Relaxed point defects in Al2MgLiSbTe3 (Cm)

Each is one defect in a periodic cell, named by the atoms that it adds and removes. Nearby atoms may have rearranged, and its site needn't be the most stable one. Unless it was free, the lattice is the bulk crystal's, which may come from another functional.

Mg in place of one Sb atom (Al12Li6Mg7Sb5Te18, charge +5), loosely relaxed in r2SCAN+rVV10:
48
Lattice="6.0182 -6.5317 7.7355 6.0182 6.5317 7.7355 -8.5432 -6.5317 7.6224" pbc="T T T"
Mg -0.649 -2.212 3.854
Te 0.028 -4.413 5.401
Te -0.143 -0.004 5.415
Li 2.708 -4.298 5.857
Li 2.444 0 5.891
Te 3.65 -2.137 7.118
Te 3.642 2.144 7.113
Te -3.839 -4.334 7.251
Al -1.325 -3.608 7.366
Al -1.191 -0.009 7.816
Mg -3.012 -6.541 8.663
Sb 6.774 -0.003 9.108
Sb 6.726 -4.402 9.174
Sb -0.438 -2.139 9.246
Sb 6.713 4.393 9.164
Al 2.217 -2.122 9.295
Al 2.207 2.144 9.286
Al 2.891 -6.516 9.533
Al -5.299 -4.204 9.551
Te 2.615 -8.723 10.85
Te 2.644 0.014 10.83
Te -4.598 -6.537 10.868
Te 2.658 -4.31 10.862
Mg 5.315 -0.004 11.472
Mg 5.409 -4.304 11.612
Mg -1.979 -2.201 11.63
Te -1.227 -8.637 13.014
Te -1.241 -4.444 12.998
Te -1.13 -0.001 13.03
Te 6.047 -2.097 13.174
Mg -2.997 -6.544 13.278
Li 1.41 -4.591 13.346
Li 1.509 0.002 13.294
Li 1.418 -8.478 13.364
Li 8.734 -2.219 13.594
Te 9.629 0.01 14.859
Te 2.268 -6.528 15.023
Te 2.153 -2.207 14.984
Al 4.666 -2.941 15.106
Al -2.324 -0.001 15.317
Al -2.29 -8.781 15.399
Al -2.296 -4.294 15.388
Sb 5.572 -4.408 16.98
Al 0.812 -6.529 17.17
Al 0.703 -2.332 17.29
Te 1.339 -8.645 18.715
Te 1.338 -4.414 18.72
Mg 4.039 -4.333 19.366

Mg in place of one Sb atom (Al12Li6Mg7Sb5Te18, charge -1), relaxed in r2SCAN+rVV10:
48
Lattice="6.0182 -6.5317 7.7355 6.0182 6.5317 7.7355 -8.5432 -6.5317 7.6224" pbc="T T T"
Mg -0.659 -2.32 3.978
Te 0.041 -0.012 5.353
Li 2.803 -0.008 5.741
Te -0.091 -4.445 5.784
Li 2.687 -4.401 5.923
Te -3.925 -4.219 7.212
Te 3.463 -2.166 7.296
Te 3.448 2.162 7.291
Al -1.174 0.02 7.703
Al -8.408 -6.535 7.784
Mg -0.001 -6.531 7.814
Al -1.527 -4.303 8.369
Sb 6.757 0.001 9.123
Sb 6.689 -4.254 9.177
Sb -0.5 -2.019 9.208
Sb 6.672 4.254 9.201
Al -5.272 -4.339 9.42
Al 2.04 -6.52 9.542
Al 2.113 -2.158 9.544
Al 2.088 2.191 9.531
Mg -1.671 -6.52 10.297
Te -4.537 -6.549 10.77
Te 2.655 -4.308 11.05
Te 2.71 0.022 11.015
Te 2.649 -8.739 11.055
Mg -1.895 -2.107 11.642
Mg 5.378 -4.247 11.677
Mg 5.459 0.011 11.669
Te -1.411 -8.531 12.825
Te -1.442 -4.522 12.838
Te -1.124 0.01 13.231
Li 1.216 -4.493 13.447
Te 5.919 -2.112 13.447
Li 1.238 -8.653 13.469
Li 8.704 -2.145 13.632
Li 1.586 -0.019 13.623
Te 2.031 -2.37 14.926
Te 2.239 -6.556 14.956
Te 9.627 -0.009 15.103
Al -2.447 -8.66 15.267
Al -2.46 -4.395 15.281
Al 4.464 -2.192 15.964
Sb 5.484 -4.442 16.92
Al 0.831 -6.541 17.16
Al 0.731 -2.226 17.163
Te 1.355 -8.694 18.681
Te 1.341 -4.39 18.695
Mg 4.113 -4.412 19.367

Mg in place of one Sb atom (Al12Li6Mg7Sb5Te18, charge -3), loosely relaxed in r2SCAN+rVV10:
48
Lattice="6.0182 -6.5317 7.7355 6.0182 6.5317 7.7355 -8.5432 -6.5317 7.6224" pbc="T T T"
Mg -0.84 -2.213 3.805
Te -0.033 0.002 5.3
Te 0.114 -4.277 5.359
Li 2.685 0.002 5.831
Li 2.806 -4.435 5.927
Te -3.766 -4.327 7.294
Te 3.471 -2.138 7.338
Te 3.473 2.143 7.333
Al -1.169 0.001 7.666
Al 6.058 -2.19 7.816
Al 6.061 2.183 7.813
Al -0.7 -4.56 7.89
Mg -2.528 -6.527 8.685
Sb -0.462 -2.141 9.047
Sb 6.676 -4.402 9.14
Sb 6.677 4.395 9.139
Al 0.307 -6.529 9.172
Sb 6.783 -0.002 9.159
Al -5.285 -4.334 9.403
Al 2.128 -2.154 9.624
Al 2.13 2.162 9.621
Te -4.593 -6.531 10.871
Te 2.512 -8.76 10.984
Te 2.512 -4.292 10.988
Te 2.754 0.005 11.06
Mg -1.315 -6.535 11.389
Mg 5.179 -4.317 11.539
Mg -1.86 -2.188 11.456
Mg 5.511 0.002 11.672
Te -1.227 -0.005 13.024
Te -1.299 -8.73 13.105
Te -1.294 -4.338 13.103
Te 6.132 -2.25 13.092
Li 1.425 -8.79 13.468
Li 1.427 -4.273 13.471
Li 1.446 -0.003 13.555
Li 8.823 -2.092 13.657
Te 2.224 -6.531 14.92
Te 2.264 -2.205 15.034
Te 9.415 0.001 15.179
Al 11.943 -0.004 15.403
Al 5.321 -1.969 15.628
Sb 5.556 -4.387 16.782
Al 0.852 -6.53 17.144
Al 0.735 -2.199 17.139
Te 1.378 -8.704 18.641
Te 1.38 -4.358 18.646
Mg 4.16 -4.351 19.194

Mg in place of one Sb atom (Al12Li6Mg7Sb5Te18, charge +4, atomic moments summing to 0.3 μB), relaxed in r2SCAN+rVV10:
48
Lattice="6.0182 -6.5317 7.7355 6.0182 6.5317 7.7355 -8.5432 -6.5317 7.6224" pbc="T T T"
Mg -0.691 -2.223 3.884
Te 0.021 -4.421 5.394
Te -0.119 -0.002 5.388
Li 2.703 -4.298 5.822
Li 2.487 -0.001 5.782
Te 3.633 -2.136 7.135
Te 3.625 2.137 7.135
Te -3.876 -4.347 7.216
Al -1.294 -3.937 7.516
Al -8.365 -6.53 7.621
Al -1.238 -0.005 7.744
Mg -2.626 -6.535 8.639
Sb 6.761 -0.001 9.09
Sb 6.732 -4.407 9.223
Sb -0.489 -2.136 9.188
Sb 6.728 4.403 9.211
Al 2.16 -2.118 9.303
Al 2.154 2.128 9.302
Al 2.819 -6.523 9.533
Al -5.259 -4.265 9.515
Te -4.427 -6.533 10.801
Te 2.582 -8.729 10.858
Te 2.605 -4.317 10.864
Te 2.624 0.006 10.851
Mg 5.323 -0.005 11.475
Mg 5.347 -4.299 11.637
Mg -1.97 -2.193 11.599
Te -1.239 -8.652 13.032
Te -1.252 -4.421 13.018
Te -1.178 0.002 13.047
Te 6.055 -2.101 13.149
Mg -2.984 -6.541 13.326
Li 1.472 -0.002 13.344
Li 1.423 -8.559 13.408
Li 1.413 -4.515 13.398
Li 8.737 -2.222 13.566
Te 2.136 -2.191 14.948
Te 9.606 0.01 14.872
Te 2.224 -6.532 14.98
Al 4.719 -2.597 15.257
Al -2.302 -8.806 15.415
Al -2.308 -4.265 15.405
Sb 5.524 -4.402 16.921
Al 0.806 -6.529 17.151
Al 0.754 -2.266 17.247
Te 1.339 -8.665 18.678
Te 1.337 -4.392 18.677
Mg 4.047 -4.336 19.334

Mg in place of one Sb atom (Al12Li6Mg7Sb5Te18, charge -2, atomic moments summing to 0.3 μB), relaxed in r2SCAN+rVV10:
48
Lattice="6.0182 -6.5317 7.7355 6.0182 6.5317 7.7355 -8.5432 -6.5317 7.6224" pbc="T T T"
Mg -0.858 -2.176 3.777
Te 0.088 -4.269 5.322
Te -0.018 -0.001 5.306
Li 2.794 -4.4 5.89
Li 2.694 0 5.863
Te -3.681 -4.352 7.334
Te 3.489 -2.142 7.336
Te 3.49 2.145 7.332
Al -1.176 -0.004 7.657
Al -0.733 -4.46 7.822
Al 6.069 -2.197 7.833
Al 6.07 2.191 7.827
Mg -2.564 -6.532 8.746
Al 0.09 -6.535 9.126
Sb 6.704 -4.419 9.142
Sb -0.456 -2.122 9.065
Sb 6.698 4.412 9.139
Sb 6.784 -0.001 9.161
Al -5.264 -4.339 9.435
Al 2.141 -2.158 9.615
Al 2.14 2.166 9.61
Te -4.549 -6.532 10.913
Te 2.485 -8.738 10.961
Te 2.494 -4.31 10.97
Te 2.722 0.007 11.053
Mg -1.31 -6.536 11.514
Mg 5.168 -4.353 11.516
Mg -1.864 -2.18 11.473
Mg 5.471 0.003 11.65
Te -1.23 -0.001 13.035
Te -1.254 -8.763 13.141
Te -1.249 -4.305 13.137
Te 6.103 -2.256 13.06
Li 1.483 -8.806 13.473
Li 1.485 -4.258 13.476
Li 1.444 0.005 13.542
Li 8.809 -2.129 13.627
Te 2.221 -6.53 14.913
Te 2.325 -2.169 15.064
Te 9.408 0.003 15.086
Al 11.926 -0.002 15.404
Al 5.265 -2.078 15.556
Sb 5.562 -4.412 16.796
Al 0.853 -6.532 17.139
Al 0.751 -2.193 17.171
Te 1.383 -8.708 18.644
Te 1.387 -4.354 18.642
Mg 4.156 -4.356 19.206

Al in place of one Te atom (Al13Li6Mg6Sb6Te17, charge +1), relaxed in r2SCAN+rVV10:
48
Lattice="6.0182 -6.5317 7.7355 6.0182 6.5317 7.7355 -8.5432 -6.5317 7.6224" pbc="T T T"
Mg -0.633 -2.161 3.813
Te 0.245 -0.024 5.289
Te -0.026 -4.325 5.399
Li 2.69 -4.294 5.783
Li 2.898 -0.032 5.807
Te 3.494 2.145 7.283
Te -3.741 -3.743 7.437
Te 3.398 -2.183 7.375
Al -1.067 -0.039 7.519
Al -8.478 -6.531 7.644
Al -1.073 -4.283 7.777
Al 5.986 -2.186 7.812
Sb -0.532 -6.534 9.061
Sb 6.725 -4.353 9.127
Sb 6.735 4.354 9.115
Sb -0.494 -2.125 9.187
Sb 6.675 -0.032 9.174
Al 2.085 -6.474 9.42
Al 2.054 2.159 9.444
Al -5.286 -4.265 9.601
Al 2.103 -2.138 9.63
Te -4.63 -6.532 10.829
Te 2.653 -8.671 10.859
Te 2.644 -4.39 11.024
Te 2.591 0.076 11.066
Mg -1.916 -6.504 11.473
Mg 5.398 -4.385 11.581
Mg -1.962 -2.2 11.608
Mg 5.331 0.011 11.614
Li 1.072 -9.089 12.979
Te -1.53 -8.741 13.008
Te -1.235 -4.407 13.107
Te 5.988 -2.184 13.118
Te -1.218 0.02 13.075
Li 1.41 -4.198 13.45
Li 1.452 0.243 13.62
Li 8.608 -2.176 13.799
Te 2.224 -2.082 14.931
Te 9.513 0.075 14.972
Al -2.466 -4.377 15.428
Al 4.82 -2.193 15.441
Al 2.6 -7.46 15.607
Sb 5.451 -4.404 16.763
Al 0.79 -2.197 17.114
Al 0.726 -6.709 17.202
Te 1.284 -4.406 18.555
Te 1.256 -8.76 18.951
Mg 3.999 -4.438 19.172

Al in place of one Te atom (Al13Li6Mg6Sb6Te17, charge -1), relaxed in r2SCAN+rVV10:
48
Lattice="6.0182 -6.5317 7.7355 6.0182 6.5317 7.7355 -8.5432 -6.5317 7.6224" pbc="T T T"
Mg -0.602 -2.072 3.9
Te -0.05 -4.325 5.41
Te 0.246 0.002 5.475
Li 2.916 -0.026 5.781
Li 2.651 -4.295 5.884
Te -3.816 -4.003 7.22
Te 3.503 2.121 7.336
Te 3.48 -2.163 7.367
Al -8.491 -6.534 7.65
Al -1.216 -0.021 7.73
Al -1.209 -4.29 7.757
Al 6.064 -2.146 7.864
Al 6.085 2.132 7.863
Sb -0.566 -6.533 9.058
Sb 6.737 -4.368 9.153
Sb -0.487 -2.178 9.166
Sb 6.732 4.364 9.155
Sb 6.784 -0.01 9.251
Al 2.073 -6.533 9.419
Al -5.219 -4.29 9.437
Al 2.082 2.167 9.521
Al 2.094 -2.198 9.574
Te -4.61 -6.533 10.774
Te 2.677 -8.668 10.918
Te 2.687 -4.43 10.965
Te 2.577 0.006 11.065
Mg -1.908 -6.52 11.515
Mg -1.994 -2.181 11.527
Mg 5.435 -4.448 11.636
Mg 5.319 0.01 11.607
Te -1.424 -8.723 13.075
Te -1.339 -4.352 13.101
Te 5.964 -2.188 13.142
Te -1.247 0 13.071
Li 1.228 -8.448 13.203
Li 1.322 -4.697 13.321
Li 8.647 -2.253 13.667
Li 1.454 0.047 13.658
Te 2.19 -2.421 14.918
Al 2.325 -6.702 14.986
Te 9.493 0.001 14.953
Al 4.789 -2.234 15.482
Sb 5.505 -4.368 16.869
Al 0.927 -6.585 17.117
Al 0.802 -2.238 17.143
Te 1.269 -4.329 18.711
Te 1.265 -8.777 18.791
Mg 4.009 -4.379 19.236

Al in place of one Te atom (Al13Li6Mg6Sb6Te17, charge -3), relaxed in r2SCAN+rVV10:
48
Lattice="6.0182 -6.5317 7.7355 6.0182 6.5317 7.7355 -8.5432 -6.5317 7.6224" pbc="T T T"
Mg -0.511 -2.155 3.74
Te 0.046 -4.355 5.361
Te -0.066 -0.003 5.439
Li 2.761 -4.384 5.78
Li 2.546 -0.003 6.127
Te -3.763 -4.327 7.191
Te 3.441 -2.206 7.301
Te 3.441 2.201 7.303
Al -8.396 -6.531 7.72
Al -1.198 -4.386 7.69
Al -1.271 -0.003 7.755
Sb -0.569 -6.535 9.141
Sb 6.916 -4.309 9.071
Sb -0.542 -2.2 9.097
Sb 6.706 0 9.089
Sb 6.916 4.309 9.072
Al 2.064 -6.533 9.473
Al 2.075 -2.217 9.5
Al 2.073 2.216 9.502
Al -4.992 -4.727 9.578
Te 2.68 -8.681 11.004
Te 2.68 -4.382 11.003
Te 2.611 -0.001 10.965
Al -5.184 -6.532 11.264
Mg -2.51 -6.535 11.367
Mg 5.508 -4.381 11.474
Mg -1.967 -2.194 11.54
Mg 5.375 -0.001 11.537
Te -1.289 -8.623 12.985
Te -1.302 -4.437 12.984
Te 6.065 -2.18 13.094
Te -1.228 0.001 13.057
Li 1.392 -8.7 13.525
Li 1.382 -4.364 13.518
Li 8.78 -2.153 13.519
Li 1.48 0.001 13.548
Te 2.255 -2.207 14.922
Te 2.156 -6.529 14.994
Te 9.558 -0.002 15.042
Al -2.459 -8.731 15.336
Al -2.461 -4.333 15.339
Al 4.821 -2.153 15.423
Sb 5.476 -4.336 16.833
Al 0.775 -6.53 17.224
Al 1.024 -1.799 17.307
Te 1.354 -8.7 18.607
Te 1.353 -4.358 18.606
Mg 4.052 -4.334 19.277

Al in place of one Mg atom (Al25Li12Mg11Sb12Te36, charge +1), relaxed in r2SCAN+rVV10:
96
Lattice="1.2625 13.0633 -7.679 -1.2625 13.0633 7.679 13.2989 0 7.7921" pbc="T T T"
Al 1.326 13.065 -7.628
Te 5.254 13.063 -4.366
Te 1.256 8.706 -2.274
Te 1.252 13.064 -2.264
Te 1.255 17.421 -2.274
Li 3.94 8.705 -1.839
Li 3.951 13.06 -1.831
Li 3.938 17.42 -1.837
Te 4.734 6.532 -0.404
Te 4.723 10.887 -0.407
Te 4.722 15.237 -0.407
Te 4.734 19.593 -0.403
Te 12.023 13.067 -0.336
Al 0.062 4.345 0.061
Al 7.324 6.549 0.095
Al 0.052 8.705 0.054
Al 7.299 10.925 0.107
Al 0.04 13.064 0.069
Al 7.297 15.201 0.108
Al 0.052 17.422 0.055
Al 7.324 19.577 0.096
Al 0.064 21.783 0.061
Sb 0.731 2.161 1.442
Sb 0.712 6.529 1.425
Sb 8.009 8.74 1.435
Sb 0.713 10.883 1.422
Sb 0.712 15.244 1.423
Sb 8.008 17.386 1.435
Sb 0.712 19.599 1.425
Sb 0.732 23.968 1.441
Sb 8.013 13.063 1.486
Al 3.349 2.212 1.8
Al 3.326 6.548 1.795
Al 3.326 10.888 1.807
Al 3.325 15.238 1.807
Al 3.327 19.579 1.796
Al 3.35 23.916 1.798
Al 10.623 8.721 1.854
Al 10.634 13.064 1.871
Al 10.622 17.406 1.853
Te 3.86 4.369 3.302
Te 3.88 8.715 3.297
Te 3.872 13.064 3.296
Te 3.88 17.411 3.296
Te 3.863 21.759 3.301
Te 11.141 6.543 3.351
Te 11.15 10.889 3.365
Te 11.148 15.24 3.366
Te 11.141 19.585 3.351
Mg 6.595 4.372 3.869
Mg 6.626 8.72 3.902
Mg 6.603 13.064 3.921
Mg 6.626 17.408 3.902
Mg 6.598 21.757 3.87
Mg 13.887 6.534 3.971
Mg 13.894 10.887 3.983
Mg 13.892 15.24 3.984
Mg 13.887 19.593 3.971
Te 7.207 2.087 5.364
Te 7.28 6.511 5.447
Te -0.009 8.708 5.406
Te -0.008 13.064 5.399
Te -0.01 17.42 5.406
Te 7.281 19.616 5.446
Te 7.211 24.042 5.364
Te 7.268 10.9 5.493
Te 7.267 15.229 5.493
Li 2.68 8.698 5.83
Li 2.679 13.064 5.831
Li 2.679 17.427 5.829
Li 9.944 2.16 5.891
Li 9.976 6.52 5.902
Li 9.966 10.89 5.91
Li 9.965 15.239 5.911
Li 9.976 19.61 5.903
Li 9.953 23.974 5.892
Te 10.762 4.332 7.336
Te 10.759 8.706 7.33
Te 3.468 10.884 7.271
Te 3.467 15.243 7.274
Te 10.758 17.423 7.331
Te 10.763 21.799 7.336
Te 10.724 13.064 7.368
Al 6.041 10.849 7.81
Al 6.04 15.278 7.81
Sb 6.748 8.683 9.15
Sb 6.71 13.064 9.196
Sb 6.747 17.443 9.15
Al 9.365 8.696 9.529
Al 9.364 17.432 9.529
Al 9.367 13.064 9.596
Te 9.884 10.87 11.048
Te 9.883 15.258 11.049
Al 5.364 13.063 11.533
Mg 12.639 10.882 11.651
Mg 12.637 15.246 11.652

Te in place of one Sb atom (Al24Li12Mg12Sb11Te37, charge +1), relaxed in r2SCAN+rVV10:
96
Lattice="1.2625 13.0633 -7.679 -1.2625 13.0633 7.679 13.2989 0 7.7921" pbc="T T T"
Al 1.319 13.063 -7.621
Te 5.155 13.063 -4.388
Mg 7.851 13.062 -3.711
Te 1.256 8.706 -2.277
Te 1.247 13.062 -2.279
Te 1.255 17.42 -2.276
Li 3.945 8.698 -1.834
Li 3.945 13.063 -1.843
Li 3.944 17.428 -1.833
Te 4.73 6.516 -0.396
Te 4.739 10.882 -0.413
Te 4.738 15.244 -0.412
Te 4.731 19.608 -0.396
Te 12.027 13.063 -0.337
Al 0.062 4.36 0.059
Al 7.316 6.537 0.109
Al 0.065 8.702 0.054
Al 7.326 10.887 0.11
Al 0.07 13.063 0.06
Al 7.325 15.24 0.11
Al 0.064 17.424 0.055
Al 7.317 19.589 0.11
Al 0.062 21.765 0.06
Sb 0.719 2.176 1.422
Sb 0.723 6.532 1.429
Sb 0.716 10.88 1.419
Sb 0.715 15.246 1.42
Sb 0.724 19.593 1.43
Sb 0.719 23.95 1.422
Sb 8.014 8.708 1.476
Sb 8.02 13.063 1.468
Sb 8.014 17.418 1.476
Al 3.324 2.193 1.824
Al 3.333 6.537 1.807
Al 3.336 10.889 1.79
Al 3.335 15.237 1.791
Al 3.334 19.589 1.808
Al 3.323 23.933 1.824
Al 10.631 8.703 1.86
Al 10.632 13.063 1.864
Al 10.631 17.422 1.859
Te 3.867 4.361 3.305
Te 3.867 8.72 3.293
Te 3.861 13.063 3.288
Te 3.867 17.405 3.294
Te 3.868 21.765 3.305
Te 11.154 6.525 3.365
Te 11.154 10.882 3.354
Te 11.154 15.245 3.355
Te 11.153 19.601 3.364
Mg 6.591 4.375 3.936
Mg 6.606 8.71 3.902
Mg 6.593 13.064 3.874
Mg 6.606 17.416 3.903
Mg 6.592 21.751 3.935
Mg 13.902 6.531 3.972
Mg 13.896 10.88 3.971
Mg 13.896 15.245 3.971
Mg 13.902 19.595 3.972
Te -0.009 8.713 5.403
Te -0.02 13.063 5.399
Te -0.009 17.412 5.402
Te 7.292 2.187 5.452
Te 7.279 6.549 5.47
Te 7.287 10.906 5.463
Te 7.287 15.22 5.465
Te 7.279 19.577 5.47
Te 7.293 23.938 5.452
Li 2.685 8.722 5.839
Li 2.669 13.062 5.812
Li 2.685 17.402 5.839
Li 9.978 2.18 5.923
Li 9.971 6.533 5.904
Li 9.981 10.871 5.891
Li 9.982 15.255 5.891
Li 9.971 19.593 5.903
Li 9.98 23.946 5.922
Te 10.769 4.362 7.339
Te 10.769 8.708 7.334
Te 3.473 10.914 7.289
Te 10.75 13.063 7.318
Te 3.473 15.211 7.288
Te 10.768 17.418 7.334
Te 10.769 21.763 7.34
Al 6.042 10.785 7.74
Al 6.042 15.34 7.742
Te 6.767 13.062 9.11
Sb 6.748 8.699 9.19
Sb 6.749 17.427 9.19
Al 9.377 8.692 9.526
Al 9.377 17.434 9.527
Al 9.453 13.063 9.556
Te 9.866 10.891 11.038
Te 9.862 15.234 11.04
Mg 12.64 10.884 11.646
Mg 12.637 15.242 11.646

Mg in place of one Li atom (Al24Li11Mg13Sb12Te36, charge +1), relaxed in r2SCAN+rVV10:
96
Lattice="1.2625 13.0633 -7.679 -1.2625 13.0633 7.679 13.2989 0 7.7921" pbc="T T T"
Al 1.314 13.065 -7.633
Te 5.168 13.063 -4.401
Te 1.253 8.711 -2.277
Te 1.206 13.064 -2.283
Te 1.253 17.42 -2.276
Li 3.938 8.671 -1.874
Li 3.938 17.456 -1.87
Mg 3.947 13.061 -1.829
Te 4.743 6.532 -0.406
Te 4.751 10.831 -0.376
Te 4.75 15.293 -0.376
Te 4.746 19.593 -0.406
Te 12.021 13.064 -0.345
Al 0.049 4.365 0.046
Al 0.036 8.695 0.046
Al 0.036 17.433 0.047
Al 0.05 21.762 0.046
Al 7.339 6.525 0.097
Al 7.395 10.882 0.11
Al 0.018 13.063 0.101
Al 7.395 15.244 0.107
Sb 0.718 2.178 1.417
Sb 0.721 6.533 1.424
Sb 0.708 10.875 1.415
Sb 0.707 15.252 1.414
Sb 0.722 19.595 1.426
Sb 0.719 23.95 1.416
Sb 8.001 8.697 1.475
Sb 8 13.064 1.479
Sb 8.001 17.429 1.474
Al 3.324 2.23 1.791
Al 3.335 6.54 1.79
Al 3.304 10.885 1.844
Al 3.303 15.237 1.844
Al 3.336 19.587 1.789
Al 3.325 23.897 1.788
Al 10.623 8.704 1.852
Al 10.627 13.065 1.855
Al 10.623 17.422 1.852
Te 3.882 4.37 3.3
Te 11.143 6.532 3.349
Te 3.878 8.712 3.295
Te 3.88 13.061 3.298
Te 3.878 17.412 3.292
Te 11.143 19.595 3.349
Te 3.883 21.757 3.3
Te 11.146 10.889 3.353
Te 11.147 15.239 3.355
Mg 6.629 4.367 3.898
Mg 6.622 8.711 3.912
Mg 13.88 10.843 3.937
Mg 6.622 13.064 3.919
Mg 13.881 15.288 3.939
Mg 6.621 17.414 3.91
Mg 6.63 21.759 3.899
Mg 13.882 6.526 3.963
Mg 13.882 19.603 3.962
Te 7.282 2.183 5.444
Te -0.001 8.709 5.401
Te -0.001 13.064 5.401
Te -0.001 17.419 5.401
Te 7.279 19.591 5.45
Te 7.283 23.943 5.447
Te 7.28 6.533 5.451
Te 7.271 10.887 5.454
Te 7.269 15.239 5.457
Li 2.69 8.714 5.842
Li 2.686 13.066 5.845
Li 2.69 17.412 5.84
Li 9.977 2.179 5.894
Li 9.968 6.534 5.891
Li 9.96 10.885 5.892
Li 9.958 15.242 5.892
Li 9.967 19.592 5.891
Li 9.979 23.948 5.895
Te 10.758 4.358 7.329
Te 10.752 8.712 7.325
Te 3.479 10.895 7.284
Te 10.751 13.063 7.323
Te 3.478 15.234 7.289
Te 10.752 17.414 7.325
Te 10.758 21.769 7.329
Al 6.078 6.54 7.778
Al 6.077 10.878 7.786
Al 6.076 15.249 7.788
Sb 6.748 13.063 9.132
Sb 6.748 8.708 9.151
Sb 6.745 17.421 9.151
Al 9.36 8.708 9.53
Al 9.36 13.064 9.538
Al 9.357 17.419 9.53
Te 9.884 10.885 11.028
Te 9.884 15.243 11.027
Mg 5.417 13.061 11.579
Mg 12.618 10.886 11.658
Mg 12.618 15.242 11.657

One Li vacancy (Al24Li11Mg12Sb12Te36, charge -1), relaxed in r2SCAN+rVV10:
95
Lattice="1.2625 13.0633 -7.679 -1.2625 13.0633 7.679 13.2989 0 7.7921" pbc="T T T"
Al 1.305 13.065 -7.616
Te 5.04 13.064 -4.293
Mg 0.624 10.959 -3.78
Mg 7.787 13.064 -3.762
Mg 0.624 15.17 -3.78
Te 1.254 8.719 -2.281
Te 1.257 17.409 -2.28
Te 1.42 13.064 -2.232
Li 3.96 8.785 -1.803
Li 3.965 17.34 -1.804
Te 4.712 11.032 -0.465
Te 4.713 15.094 -0.465
Te 4.734 6.551 -0.405
Te 4.734 19.576 -0.404
Te 12.008 13.064 -0.343
Al 0.089 13.064 -0.001
Al 0.054 4.348 0.065
Al 7.327 6.54 0.118
Al 0.065 8.722 0.058
Al 7.26 10.89 0.104
Al 7.262 15.237 0.105
Al 0.066 17.406 0.058
Al 7.326 19.588 0.119
Al 0.055 21.78 0.065
Sb 0.72 2.174 1.432
Sb 0.725 6.535 1.42
Sb 0.739 10.9 1.414
Sb 0.74 15.228 1.414
Sb 0.725 19.593 1.42
Sb 0.72 23.955 1.432
Sb 7.994 8.722 1.475
Sb 7.991 13.064 1.466
Sb 7.994 17.406 1.476
Al 3.373 10.894 1.741
Al 3.374 15.232 1.741
Al 3.343 2.122 1.824
Al 3.342 6.525 1.807
Al 3.342 19.602 1.808
Al 3.343 24.007 1.824
Al 10.609 8.723 1.861
Al 10.598 13.064 1.86
Al 10.608 17.405 1.861
Te 3.864 4.342 3.294
Te 3.87 8.714 3.286
Te 3.865 13.063 3.289
Te 3.87 17.413 3.286
Te 3.862 21.786 3.295
Te 11.151 6.536 3.352
Te 11.17 10.892 3.359
Te 11.17 15.235 3.358
Te 11.152 19.591 3.352
Mg 6.602 4.342 3.918
Mg 6.607 8.71 3.909
Mg 6.603 13.063 3.896
Mg 6.606 17.417 3.909
Mg 6.599 21.786 3.919
Mg 13.9 6.542 3.968
Mg 13.901 19.585 3.969
Te -0.012 8.708 5.404
Te -0.015 13.064 5.404
Te -0.013 17.42 5.403
Te 7.26 2.168 5.465
Te 7.267 6.53 5.461
Te 7.27 10.89 5.462
Te 7.27 15.237 5.461
Te 7.267 19.598 5.46
Te 7.259 23.96 5.465
Li 2.69 8.704 5.838
Li 2.689 13.064 5.829
Li 2.689 17.423 5.837
Li 9.95 2.177 5.894
Li 9.964 6.53 5.899
Li 9.968 10.889 5.897
Li 9.968 15.238 5.897
Li 9.963 19.597 5.899
Li 9.949 23.951 5.894
Te 10.756 4.352 7.339
Te 10.761 8.707 7.339
Te 3.472 10.886 7.283
Te 10.766 13.064 7.337
Te 3.473 15.242 7.283
Te 10.762 17.42 7.338
Te 10.757 21.775 7.339
Al 6.065 10.893 7.794
Al 6.065 15.235 7.794
Sb 6.73 8.708 9.16
Sb 6.725 13.064 9.179
Sb 6.731 17.42 9.159
Al 9.347 8.706 9.535
Al 9.349 13.064 9.53
Al 9.348 17.421 9.534
Te 9.89 10.884 11.031
Te 9.891 15.244 11.031
Mg 12.645 10.886 11.631
Mg 12.645 15.242 11.63
